Relaxed structures from a DFT study of the etch step (*Ge)2(*GeH)GeH + H2O(g) → (*Ge)2(*GeH)Ge(OH) + H2(g) (H2O replacing H) on Ge(100)-(2×1), with one H on each dimer atom

They can include metastable forms, forms that only their symmetry keeps from distorting, and reference structures, such as a clean host or a free molecule. Many lattices were held, and may come from another functional. Learned potentials proposed many of the starting structures, and made any amorphous part.

A slab (56 Ge, 26 H and 1 O atoms), relaxed in r2SCAN+rVV10 with the first 32 atoms held:
83
Lattice="11.3135 0 0 0 11.3135 0 0 0 25" pbc="T T F"
H 3.677 0.849 6.007
H 9.331 0.846 6
H 4.808 1.98 6.007
H 10.467 1.982 6
H 0.846 3.674 6
H 6.505 3.677 6.007
H 1.982 4.811 6
H 7.637 4.808 6.007
H 3.674 6.503 6
H 9.334 6.505 6.007
H 4.811 7.639 6
H 10.465 7.637 6.007
H 0.849 9.334 6.007
H 6.503 9.331 6
H 1.98 10.465 6.007
H 7.639 10.467 6
Ge 2.828 0 6.937
Ge 8.485 0 6.937
Ge 0 2.828 6.937
Ge 5.657 2.828 6.937
Ge 2.828 5.657 6.937
Ge 8.485 5.657 6.937
Ge 0 8.485 6.937
Ge 5.657 8.485 6.937
Ge 1.414 1.414 8.352
Ge 7.071 1.414 8.352
Ge 4.243 4.243 8.352
Ge 9.899 4.243 8.352
Ge 1.414 7.071 8.352
Ge 7.071 7.071 8.352
Ge 4.243 9.899 8.352
Ge 9.899 9.899 8.352
Ge 11.292 0.021 9.763
Ge 8.511 2.803 9.761
Ge 2.802 2.855 9.762
Ge 0.021 5.636 9.762
Ge 5.635 5.677 9.763
Ge 2.852 8.461 9.763
Ge 8.462 8.509 9.763
Ge 5.676 11.294 9.761
Ge 4.24 1.418 11.091
Ge 7.075 4.241 11.09
Ge 9.903 7.076 11.094
Ge 1.411 9.894 11.094
Ge 9.901 1.412 11.263
Ge 1.415 4.25 11.265
Ge 4.24 7.065 11.265
Ge 7.067 9.9 11.262
Ge 5.657 2.832 12.457
Ge 8.49 5.656 12.457
Ge 0.01 8.475 12.471
Ge 2.829 11.311 12.455
Ge 0 2.831 12.723
Ge 2.823 5.663 12.74
Ge 5.652 8.484 12.724
Ge 8.487 11.307 12.724
Ge 1.492 1.329 14.012
Ge 6.993 1.495 14.013
Ge 4.322 4.162 14.021
Ge 9.823 4.328 14.022
Ge 7.16 6.996 14.015
Ge 9.982 9.814 14.019
Ge 4.154 9.974 14.021
Ge 1.338 7.151 14.051
Ge 5.137 0.519 15.276
Ge 3.367 2.283 15.267
Ge 7.963 3.353 15.28
Ge 6.199 5.122 15.264
Ge 10.786 6.183 15.298
Ge 9.018 7.953 15.288
Ge 2.297 9.019 15.303
Ge 0.529 10.786 15.282
H 5.511 0.149 16.731
H 2.984 2.656 16.727
H 8.331 2.981 16.735
H 5.824 5.502 16.719
O 2.769 5.733 16.687
H 8.625 8.337 16.734
H 0.142 11.182 16.727
H 11.138 5.794 16.751
H 2.685 8.67 16.755
H 2.49 4.839 16.915
H 3.72 5.73 16.854

A slab (56 Ge, 26 H and 1 O atoms), relaxed in r2SCAN+rVV10 with the first 32 atoms held:
83
Lattice="11.3135 0 0 0 11.3135 0 0 0 25" pbc="T T F"
H 3.677 0.849 6.007
H 9.331 0.846 6
H 4.808 1.98 6.007
H 10.467 1.982 6
H 0.846 3.674 6
H 6.505 3.677 6.007
H 1.982 4.811 6
H 7.637 4.808 6.007
H 3.674 6.503 6
H 9.334 6.505 6.007
H 4.811 7.639 6
H 10.465 7.637 6.007
H 0.849 9.334 6.007
H 6.503 9.331 6
H 1.98 10.465 6.007
H 7.639 10.467 6
Ge 2.828 0 6.937
Ge 8.485 0 6.937
Ge 0 2.828 6.937
Ge 5.657 2.828 6.937
Ge 2.828 5.657 6.937
Ge 8.485 5.657 6.937
Ge 0 8.485 6.937
Ge 5.657 8.485 6.937
Ge 1.414 1.414 8.352
Ge 7.071 1.414 8.352
Ge 4.243 4.243 8.352
Ge 9.899 4.243 8.352
Ge 1.414 7.071 8.352
Ge 7.071 7.071 8.352
Ge 4.243 9.899 8.352
Ge 9.899 9.899 8.352
Ge 11.293 0.021 9.762
Ge 8.511 2.803 9.764
Ge 2.805 2.852 9.762
Ge 0.02 5.633 9.762
Ge 5.638 5.675 9.763
Ge 2.855 8.458 9.762
Ge 8.462 8.506 9.763
Ge 5.679 11.291 9.762
Ge 4.242 1.414 11.092
Ge 7.076 4.241 11.096
Ge 9.895 7.065 11.097
Ge 1.415 9.894 11.089
Ge 9.901 1.409 11.265
Ge 1.41 4.24 11.261
Ge 4.246 7.063 11.264
Ge 7.068 9.895 11.261
Ge 5.665 2.822 12.461
Ge 8.484 5.652 12.475
Ge 0.002 8.479 12.458
Ge 2.827 11.309 12.458
Ge 0 2.827 12.729
Ge 2.822 5.653 12.723
Ge 5.656 8.482 12.728
Ge 8.486 11.301 12.724
Ge 1.492 1.325 14.019
Ge 6.998 1.485 14.021
Ge 4.308 4.147 14.013
Ge 9.823 4.317 14.035
Ge 7.158 7.002 14.034
Ge 1.334 7.15 14.023
Ge 9.979 9.807 14.019
Ge 4.155 9.972 14.021
Ge 5.133 0.516 15.28
Ge 3.36 2.278 15.279
Ge 7.967 3.336 15.294
Ge 6.188 5.119 15.259
Ge 10.79 6.183 15.294
Ge 9.023 7.954 15.302
Ge 2.294 9.013 15.29
Ge 0.523 10.779 15.282
H 5.509 0.143 16.733
H 2.983 2.669 16.73
H 8.328 2.952 16.747
H 11.186 5.806 16.74
H 8.645 8.354 16.744
H 2.673 8.636 16.74
H 0.141 11.165 16.73
O 5.754 5.679 16.921
H 5.271 5 17.406
H 8.055 5.78 18.097
H 8.773 5.699 18.286

A slab (56 Ge, 26 H and 1 O atoms), relaxed in r2SCAN+rVV10 with the first 32 atoms held:
83
Lattice="11.3135 0 0 0 11.3135 0 0 0 25" pbc="T T F"
H 3.677 0.849 6.007
H 9.331 0.846 6
H 4.808 1.98 6.007
H 10.467 1.982 6
H 0.846 3.674 6
H 6.505 3.677 6.007
H 1.982 4.811 6
H 7.637 4.808 6.007
H 3.674 6.503 6
H 9.334 6.505 6.007
H 4.811 7.639 6
H 10.465 7.637 6.007
H 0.849 9.334 6.007
H 6.503 9.331 6
H 1.98 10.465 6.007
H 7.639 10.467 6
Ge 2.828 0 6.937
Ge 8.485 0 6.937
Ge 0 2.828 6.937
Ge 5.657 2.828 6.937
Ge 2.828 5.657 6.937
Ge 8.485 5.657 6.937
Ge 0 8.485 6.937
Ge 5.657 8.485 6.937
Ge 1.414 1.414 8.352
Ge 7.071 1.414 8.352
Ge 4.243 4.243 8.352
Ge 9.899 4.243 8.352
Ge 1.414 7.071 8.352
Ge 7.071 7.071 8.352
Ge 4.243 9.899 8.352
Ge 9.899 9.899 8.352
Ge 11.295 0.019 9.761
Ge 8.511 2.803 9.764
Ge 2.806 2.851 9.762
Ge 0.024 5.634 9.763
Ge 5.638 5.676 9.762
Ge 2.855 8.459 9.762
Ge 8.46 8.509 9.761
Ge 5.677 11.293 9.763
Ge 4.247 1.42 11.095
Ge 7.071 4.237 11.094
Ge 9.898 7.071 11.089
Ge 1.42 9.897 11.091
Ge 9.905 1.411 11.262
Ge 1.42 4.246 11.264
Ge 4.245 7.065 11.264
Ge 7.07 9.901 11.262
Ge 2.833 0.001 12.457
Ge 5.652 2.836 12.472
Ge 8.487 5.654 12.456
Ge 0.004 8.481 12.454
Ge 8.486 0.001 12.724
Ge 0.01 2.825 12.722
Ge 2.84 5.648 12.738
Ge 5.661 8.478 12.724
Ge 1.507 1.336 14.022
Ge 6.993 1.496 14.02
Ge 9.819 4.314 14.014
Ge 7.152 6.978 14.021
Ge 1.339 7.149 14.013
Ge 9.981 9.814 14.013
Ge 4.172 9.983 14.015
Ge 4.326 4.164 14.051
Ge 5.132 0.527 15.286
Ge 3.364 2.295 15.299
Ge 7.96 3.356 15.284
Ge 6.193 5.122 15.3
Ge 10.779 6.189 15.263
Ge 9.01 7.956 15.278
Ge 2.293 9.028 15.261
Ge 0.523 10.791 15.277
H 5.516 0.135 16.733
H 8.354 2.972 16.73
H 5.843 5.509 16.746
O 2.908 5.593 16.693
H 11.157 5.806 16.723
H 8.641 8.331 16.733
H 2.674 8.645 16.721
H 0.151 11.159 16.733
H 2.973 2.648 16.751
H 1.981 5.402 16.879
H 2.984 6.542 16.854

A slab (56 Ge, 26 H and 1 O atoms), relaxed in r2SCAN+rVV10 with the first 32 atoms held:
83
Lattice="11.3135 0 0 0 11.3135 0 0 0 25" pbc="T T F"
H 3.677 0.849 6.007
H 9.331 0.846 6
H 4.808 1.98 6.007
H 10.467 1.982 6
H 0.846 3.674 6
H 6.505 3.677 6.007
H 1.982 4.811 6
H 7.637 4.808 6.007
H 3.674 6.503 6
H 9.334 6.505 6.007
H 4.811 7.639 6
H 10.465 7.637 6.007
H 0.849 9.334 6.007
H 6.503 9.331 6
H 1.98 10.465 6.007
H 7.639 10.467 6
Ge 2.828 0 6.937
Ge 8.485 0 6.937
Ge 0 2.828 6.937
Ge 5.657 2.828 6.937
Ge 2.828 5.657 6.937
Ge 8.485 5.657 6.937
Ge 0 8.485 6.937
Ge 5.657 8.485 6.937
Ge 1.414 1.414 8.352
Ge 7.071 1.414 8.352
Ge 4.243 4.243 8.352
Ge 9.899 4.243 8.352
Ge 1.414 7.071 8.352
Ge 7.071 7.071 8.352
Ge 4.243 9.899 8.352
Ge 9.899 9.899 8.352
Ge 11.294 0.021 9.762
Ge 8.51 2.805 9.763
Ge 2.801 2.855 9.761
Ge 0.021 5.634 9.764
Ge 5.638 5.677 9.763
Ge 2.853 8.46 9.763
Ge 8.46 8.507 9.762
Ge 5.678 11.291 9.761
Ge 4.238 1.415 11.086
Ge 7.076 4.244 11.096
Ge 9.897 7.071 11.094
Ge 1.414 9.896 11.091
Ge 9.902 1.414 11.264
Ge 1.41 4.244 11.266
Ge 4.245 7.068 11.263
Ge 7.068 9.898 11.261
Ge 5.652 2.83 12.453
Ge 8.49 5.654 12.472
Ge 11.309 8.488 12.46
Ge 2.828 11.312 12.457
Ge 11.31 2.832 12.735
Ge 2.825 5.661 12.725
Ge 5.659 8.481 12.729
Ge 8.485 11.31 12.72
Ge 1.496 1.331 14.019
Ge 6.984 1.489 14.007
Ge 4.316 4.159 14.016
Ge 9.824 4.331 14.045
Ge 7.16 6.992 14.034
Ge 1.323 7.15 14.018
Ge 9.97 9.814 14.023
Ge 4.156 9.976 14.019
Ge 5.126 0.525 15.277
Ge 3.359 2.294 15.28
Ge 7.945 3.348 15.274
Ge 6.181 5.119 15.274
Ge 10.789 6.195 15.312
Ge 9.019 7.957 15.308
Ge 2.291 9.012 15.279
Ge 0.524 10.783 15.278
H 5.516 0.151 16.727
H 2.98 2.679 16.731
H 8.304 2.936 16.728
H 5.774 5.483 16.721
H 11.217 5.816 16.744
H 8.634 8.38 16.742
H 2.675 8.632 16.73
H 0.148 11.166 16.729
O 8.566 5.722 17.818
H 8.588 4.767 17.948
H 7.638 5.954 17.939

A slab (56 Ge, 26 H and 1 O atoms), relaxed in r2SCAN+rVV10 with the first 32 atoms held:
83
Lattice="11.3135 0 0 0 11.3135 0 0 0 25" pbc="T T F"
H 3.677 0.849 6.007
H 9.331 0.846 6
H 4.808 1.98 6.007
H 10.467 1.982 6
H 0.846 3.674 6
H 6.505 3.677 6.007
H 1.982 4.811 6
H 7.637 4.808 6.007
H 3.674 6.503 6
H 9.334 6.505 6.007
H 4.811 7.639 6
H 10.465 7.637 6.007
H 0.849 9.334 6.007
H 6.503 9.331 6
H 1.98 10.465 6.007
H 7.639 10.467 6
Ge 2.828 0 6.937
Ge 8.485 0 6.937
Ge 0 2.828 6.937
Ge 5.657 2.828 6.937
Ge 2.828 5.657 6.937
Ge 8.485 5.657 6.937
Ge 0 8.485 6.937
Ge 5.657 8.485 6.937
Ge 1.414 1.414 8.352
Ge 7.071 1.414 8.352
Ge 4.243 4.243 8.352
Ge 9.899 4.243 8.352
Ge 1.414 7.071 8.352
Ge 7.071 7.071 8.352
Ge 4.243 9.899 8.352
Ge 9.899 9.899 8.352
Ge 11.296 0.018 9.762
Ge 8.514 2.8 9.762
Ge 2.806 2.852 9.763
Ge 0.023 5.634 9.763
Ge 5.637 5.675 9.764
Ge 2.854 8.459 9.764
Ge 8.462 8.508 9.764
Ge 5.681 11.288 9.762
Ge 4.244 1.41 11.09
Ge 7.077 4.237 11.091
Ge 9.903 7.073 11.094
Ge 1.416 9.892 11.095
Ge 9.907 1.41 11.263
Ge 1.419 4.248 11.266
Ge 4.242 7.063 11.266
Ge 7.071 9.897 11.265
Ge 5.662 2.822 12.456
Ge 8.492 5.651 12.458
Ge 0.012 8.472 12.468
Ge 2.834 11.307 12.458
Ge 0.005 2.83 12.725
Ge 2.827 5.66 12.741
Ge 5.656 8.479 12.727
Ge 8.494 11.307 12.725
Ge 1.497 1.327 14.016
Ge 6.998 1.488 14.015
Ge 4.327 4.154 14.016
Ge 9.827 4.324 14.024
Ge 7.162 6.99 14.018
Ge 1.342 7.149 14.049
Ge 9.986 9.811 14.018
Ge 4.159 9.97 14.025
Ge 5.14 0.517 15.279
Ge 3.371 2.282 15.271
Ge 7.969 3.346 15.284
Ge 6.203 5.112 15.264
Ge 10.789 6.183 15.297
Ge 9.022 7.949 15.287
Ge 2.298 9.017 15.303
Ge 0.53 10.783 15.282
H 5.516 0.147 16.734
H 2.989 2.664 16.729
H 8.336 2.974 16.74
H 5.818 5.496 16.717
O 2.773 5.764 16.659
H 8.632 8.336 16.734
H 0.142 11.177 16.727
H 3.724 5.745 16.823
H 11.14 5.797 16.752
H 2.682 8.67 16.756
H 2.475 4.886 16.923

A slab (56 Ge, 26 H and 1 O atoms), relaxed in r2SCAN+rVV10 with the first 32 atoms held:
83
Lattice="11.3135 0 0 0 11.3135 0 0 0 25" pbc="T T F"
H 3.677 0.849 6.007
H 9.331 0.846 6
H 4.808 1.98 6.007
H 10.467 1.982 6
H 0.846 3.674 6
H 6.505 3.677 6.007
H 1.982 4.811 6
H 7.637 4.808 6.007
H 3.674 6.503 6
H 9.334 6.505 6.007
H 4.811 7.639 6
H 10.465 7.637 6.007
H 0.849 9.334 6.007
H 6.503 9.331 6
H 1.98 10.465 6.007
H 7.639 10.467 6
Ge 2.828 0 6.937
Ge 8.485 0 6.937
Ge 0 2.828 6.937
Ge 5.657 2.828 6.937
Ge 2.828 5.657 6.937
Ge 8.485 5.657 6.937
Ge 0 8.485 6.937
Ge 5.657 8.485 6.937
Ge 1.414 1.414 8.352
Ge 7.071 1.414 8.352
Ge 4.243 4.243 8.352
Ge 9.899 4.243 8.352
Ge 1.414 7.071 8.352
Ge 7.071 7.071 8.352
Ge 4.243 9.899 8.352
Ge 9.899 9.899 8.352
Ge 11.293 0.018 9.763
Ge 8.511 2.802 9.761
Ge 2.801 2.856 9.762
Ge 0.02 5.637 9.763
Ge 5.635 5.677 9.763
Ge 2.853 8.46 9.764
Ge 8.461 8.51 9.763
Ge 5.677 11.293 9.761
Ge 4.238 1.415 11.088
Ge 7.071 4.238 11.089
Ge 9.898 7.075 11.095
Ge 1.409 9.89 11.095
Ge 9.899 1.411 11.262
Ge 1.412 4.249 11.265
Ge 4.24 7.066 11.266
Ge 7.068 9.902 11.263
Ge 5.651 2.829 12.457
Ge 8.48 5.658 12.457
Ge 0.004 8.474 12.471
Ge 2.823 11.312 12.453
Ge 11.308 2.834 12.722
Ge 2.819 5.664 12.739
Ge 5.649 8.488 12.725
Ge 8.484 11.312 12.727
Ge 1.484 1.331 14.011
Ge 6.983 1.495 14.016
Ge 4.316 4.164 14.019
Ge 9.814 4.33 14.02
Ge 7.152 6.998 14.018
Ge 9.978 9.816 14.019
Ge 4.144 9.974 14.019
Ge 1.332 7.148 14.051
Ge 5.124 0.518 15.277
Ge 3.359 2.285 15.264
Ge 7.956 3.353 15.279
Ge 6.193 5.122 15.267
Ge 10.78 6.182 15.299
Ge 9.015 7.954 15.287
Ge 2.29 9.017 15.301
Ge 0.523 10.786 15.283
H 5.497 0.15 16.733
H 2.975 2.661 16.725
H 8.327 2.981 16.734
H 5.818 5.502 16.722
O 2.774 5.729 16.709
H 8.623 8.34 16.733
H 0.138 11.182 16.729
H 11.132 5.794 16.752
H 2.682 8.668 16.753
H 2.608 4.796 16.89
H 3.72 5.831 16.871

A slab (56 Ge, 24 H and 1 O atoms), relaxed in r2SCAN+rVV10 with the first 32 atoms held:
81
Lattice="11.3135 0 0 0 11.3135 0 0 0 25" pbc="T T F"
H 3.677 0.849 6.007
H 9.331 0.846 6
H 4.808 1.98 6.007
H 10.467 1.982 6
H 0.846 3.674 6
H 6.505 3.677 6.007
H 1.982 4.811 6
H 7.637 4.808 6.007
H 3.674 6.503 6
H 9.334 6.505 6.007
H 4.811 7.639 6
H 10.465 7.637 6.007
H 0.849 9.334 6.007
H 6.503 9.331 6
H 1.98 10.465 6.007
H 7.639 10.467 6
Ge 2.828 0 6.937
Ge 8.485 0 6.937
Ge 0 2.828 6.937
Ge 5.657 2.828 6.937
Ge 2.828 5.657 6.937
Ge 8.485 5.657 6.937
Ge 0 8.485 6.937
Ge 5.657 8.485 6.937
Ge 1.414 1.414 8.352
Ge 7.071 1.414 8.352
Ge 4.243 4.243 8.352
Ge 9.899 4.243 8.352
Ge 1.414 7.071 8.352
Ge 7.071 7.071 8.352
Ge 4.243 9.899 8.352
Ge 9.899 9.899 8.352
Ge 11.292 0.022 9.762
Ge 8.51 2.805 9.765
Ge 2.801 2.854 9.763
Ge 0.015 5.639 9.762
Ge 5.636 5.678 9.763
Ge 2.852 8.461 9.763
Ge 8.457 8.511 9.761
Ge 5.675 11.296 9.76
Ge 4.239 1.418 11.094
Ge 7.072 4.243 11.096
Ge 9.89 7.074 11.096
Ge 1.415 9.9 11.092
Ge 9.901 1.414 11.267
Ge 1.406 4.246 11.259
Ge 4.244 7.071 11.263
Ge 7.066 9.906 11.258
Ge 2.824 0.004 12.463
Ge 5.657 2.829 12.462
Ge 8.478 5.661 12.473
Ge 11.308 8.489 12.455
Ge 8.479 0.001 12.726
Ge 0 2.833 12.73
Ge 2.818 5.661 12.718
Ge 5.653 8.496 12.723
Ge 1.496 1.34 14.027
Ge 6.988 1.495 14.028
Ge 4.297 4.155 14.01
Ge 9.816 4.324 14.03
Ge 7.148 7.015 14.029
Ge 1.329 7.159 14.015
Ge 9.98 9.824 14.018
Ge 4.156 9.984 14.023
Ge 5.123 0.532 15.289
Ge 3.356 2.299 15.296
Ge 7.958 3.353 15.293
Ge 6.163 5.123 15.256
Ge 10.789 6.189 15.287
Ge 9.025 7.961 15.288
Ge 2.295 9.015 15.286
Ge 0.528 10.786 15.283
H 5.507 0.149 16.737
H 2.977 2.69 16.741
H 8.326 2.981 16.749
H 11.182 5.818 16.735
H 8.647 8.347 16.739
H 2.675 8.626 16.733
H 0.142 11.163 16.733
O 5.561 5.511 16.912
H 6.238 5.944 17.444

A slab (56 Ge, 24 H and 1 O atoms), relaxed in r2SCAN+rVV10 with the first 32 atoms held:
81
Lattice="11.3135 0 0 0 11.3135 0 0 0 25" pbc="T T F"
H 3.677 0.848 6.007
H 9.331 0.846 6
H 4.808 1.98 6.007
H 10.467 1.982 6
H 0.846 3.674 6
H 6.505 3.677 6.007
H 1.982 4.811 6
H 7.637 4.808 6.007
H 3.674 6.503 6
H 9.334 6.505 6.007
H 4.811 7.639 6
H 10.465 7.637 6.007
H 0.848 9.334 6.007
H 6.503 9.331 6
H 1.98 10.465 6.007
H 7.639 10.467 6
Ge 2.828 0 6.937
Ge 8.485 0 6.937
Ge 0 2.828 6.937
Ge 5.657 2.828 6.937
Ge 2.828 5.657 6.937
Ge 8.485 5.657 6.937
Ge 0 8.485 6.937
Ge 5.657 8.485 6.937
Ge 1.414 1.414 8.352
Ge 7.071 1.414 8.352
Ge 4.243 4.243 8.352
Ge 9.899 4.243 8.352
Ge 1.414 7.071 8.352
Ge 7.071 7.071 8.352
Ge 4.243 9.899 8.352
Ge 9.899 9.899 8.352
Ge 11.294 0.019 9.763
Ge 8.511 2.802 9.764
Ge 2.804 2.854 9.761
Ge 0.017 5.637 9.761
Ge 5.638 5.676 9.763
Ge 2.854 8.459 9.764
Ge 8.461 8.509 9.764
Ge 5.678 11.294 9.761
Ge 4.242 1.417 11.091
Ge 7.074 4.24 11.094
Ge 9.896 7.07 11.097
Ge 1.416 9.895 11.093
Ge 9.903 1.411 11.265
Ge 1.41 4.246 11.258
Ge 4.246 7.067 11.264
Ge 7.069 9.901 11.26
Ge 5.66 2.826 12.463
Ge 8.487 5.65 12.468
Ge 0.002 8.48 12.463
Ge 2.832 11.31 12.458
Ge 0.007 2.827 12.726
Ge 2.823 5.655 12.722
Ge 5.659 8.486 12.724
Ge 8.487 11.307 12.725
Ge 1.497 1.326 14.019
Ge 6.995 1.487 14.021
Ge 4.307 4.153 14.017
Ge 9.825 4.316 14.028
Ge 7.163 7.007 14.023
Ge 1.335 7.149 14.026
Ge 9.982 9.812 14.023
Ge 4.159 9.973 14.021
Ge 5.132 0.52 15.282
Ge 3.361 2.284 15.283
Ge 7.965 3.343 15.284
Ge 6.193 5.129 15.252
Ge 10.789 6.18 15.292
Ge 9.025 7.954 15.298
Ge 2.299 9.01 15.291
Ge 0.53 10.78 15.285
H 5.509 0.145 16.734
H 2.984 2.669 16.735
H 8.327 2.975 16.743
H 11.171 5.8 16.741
H 8.642 8.339 16.743
H 2.682 8.633 16.74
H 0.15 11.166 16.734
O 5.79 5.698 16.917
H 5.401 4.992 17.445

A slab (56 Ge, 24 H and 1 O atoms), relaxed in r2SCAN+rVV10 with the first 32 atoms held:
81
Lattice="11.3135 0 0 0 11.3135 0 0 0 25" pbc="T T F"
H 3.677 0.849 6.007
H 9.331 0.846 6
H 4.808 1.98 6.007
H 10.467 1.982 6
H 0.846 3.674 6
H 6.505 3.677 6.007
H 1.982 4.811 6
H 7.637 4.808 6.007
H 3.674 6.503 6
H 9.334 6.505 6.007
H 4.811 7.639 6
H 10.465 7.637 6.007
H 0.849 9.334 6.007
H 6.503 9.331 6
H 1.98 10.465 6.007
H 7.639 10.467 6
Ge 2.828 0 6.937
Ge 8.485 0 6.937
Ge 0 2.828 6.937
Ge 5.657 2.828 6.937
Ge 2.828 5.657 6.937
Ge 8.485 5.657 6.937
Ge 0 8.485 6.937
Ge 5.657 8.485 6.937
Ge 1.414 1.414 8.352
Ge 7.071 1.414 8.352
Ge 4.243 4.243 8.352
Ge 9.899 4.243 8.352
Ge 1.414 7.071 8.352
Ge 7.071 7.071 8.352
Ge 4.243 9.899 8.352
Ge 9.899 9.899 8.352
Ge 11.294 0.02 9.763
Ge 8.51 2.803 9.764
Ge 2.803 2.854 9.761
Ge 0.016 5.638 9.761
Ge 5.637 5.676 9.763
Ge 2.854 8.461 9.763
Ge 8.457 8.511 9.763
Ge 5.677 11.294 9.762
Ge 4.241 1.419 11.093
Ge 7.074 4.242 11.096
Ge 9.893 7.074 11.093
Ge 1.417 9.898 11.093
Ge 9.9 1.41 11.265
Ge 1.407 4.244 11.257
Ge 4.243 7.066 11.263
Ge 7.065 9.902 11.262
Ge 2.829 0.001 12.461
Ge 5.658 2.829 12.465
Ge 8.482 5.66 12.467
Ge 11.311 8.487 12.458
Ge 0 2.83 12.725
Ge 2.817 5.657 12.72
Ge 5.652 8.489 12.725
Ge 8.48 11.31 12.725
Ge 1.49 1.33 14.02
Ge 6.991 1.492 14.025
Ge 4.302 4.156 14.016
Ge 9.821 4.325 14.024
Ge 7.155 7.012 14.025
Ge 1.329 7.155 14.021
Ge 9.977 9.818 14.019
Ge 4.156 9.98 14.025
Ge 5.128 0.525 15.288
Ge 3.355 2.287 15.284
Ge 7.963 3.35 15.284
Ge 6.186 5.132 15.254
Ge 10.785 6.187 15.289
Ge 9.021 7.959 15.295
Ge 2.293 9.015 15.288
Ge 0.525 10.783 15.282
H 5.506 0.152 16.74
H 2.977 2.675 16.735
H 8.329 2.982 16.742
H 11.17 5.807 16.738
H 8.642 8.348 16.741
H 2.673 8.635 16.737
H 0.144 11.167 16.732
O 5.779 5.697 16.918
H 5.345 5.005 17.43
